Crystal record: RuPd5 (C2/m)

RuPd5 was derived from PtPd5 (C2/m; itself a constructed crystal) by replacing Pt by Ru.

How was it computed?
VASP relaxed the cell in r2SCAN, with PBE PAW potentials (Ru_pv, Pd), a 450 eV cutoff, Gaussian smearing of 0.1 eV. That geometry also served for the hybrid HSE06 (VASP). A copy was also relaxed with PBEsol (Quantum ESPRESSO) and the machine-learned potential MACE-MPA-0.

Computing times, on virtual CPUs of a shared Intel Xeon server
Method | k-points | One run
r2SCAN (VASP) | 9×9×8 | not given
r2SCAN (GPAW) | 9×9×8 | 11 min on 8 CPUs
PBEsol (Quantum ESPRESSO) | 9×9×8 | not given
LAK (VASP) | 9×9×8 | not given
r2SCAN-L (VASP) | 9×9×8 | not given
HSE06 (VASP) | 8×8×6 | not given
RPA@PBEsol (VASP) | n/a | not given
MACE-MPA-0 | n/a | under 1 s on 1 CPU
One run is the wall time to compute the 6-atom cell from scratch, at fixed geometry with those k-points, plus any analysis of its bands, orbitals and charges, which differs between methods. HSE06 (VASP) takes its exact exchange from every second k-point along each axis. The RPA's time for a cell covers about twenty starts of its program, on the primitive cell and several k-meshes, which count as one run.

HSE06 tends to make a metal's bands too wide and its moments too large, so a GGA is often nearer to measurement. The density of states is a broadened average over interpolated bands, and can be 20% or more from the value at the Fermi level itself. A review of the runs doubts the formation energy from LAK (VASP), as the result may owe much to the strain of another method's geometry.

Where are the atoms?
{"space_group": "C2/m (No. 12)", "abc_angstrom": [4.76, 8.25, 4.753], "angles": [90, 109.39, 90], "sites": [["Pd", "2a", 0, 0, 0], ["Pd", "4g", 0, 0.3372, 0], ["Pd", "4h", 0, 0.1671, 0.5], ["Ru", "2d", 0, 0.5, 0.5]]}

What does the calculation predict?
Property | r2SCAN | HSE06 | PBEsol | MACE-MPA-0
Formation energy (eV/atom) | 0.119 | n/a | 0.108 | 0.113
Volume per atom (Å³) | 14.67 | n/a | 14.34 | 15.06
Bulk modulus (GPa) | n/a | n/a | n/a | 164
Density of states at E_F (states/eV per atom) | 1.54 | 0.73 | 1.61 | n/a

It has no band gap in r2SCAN, and the states at the Fermi level are mainly Pd d and Ru d. It has none in HSE06 either.

What is known of its stability?
At 0 K, MACE-MPA-0 finds no imaginary vibration in a supercell of 48 atoms. In r2SCAN it is unstable against its elements. The RPA's numerical error is about 5 meV per atom in a crystal with a clear gap and 15 in one without (40 in a magnetic metal), or at times three times that, so it doesn't resolve smaller differences. In RPA@PBEsol (VASP), at the r2SCAN geometry and so with some strain energy, this crystal's formation energy from the elements is 0.081 eV/atom.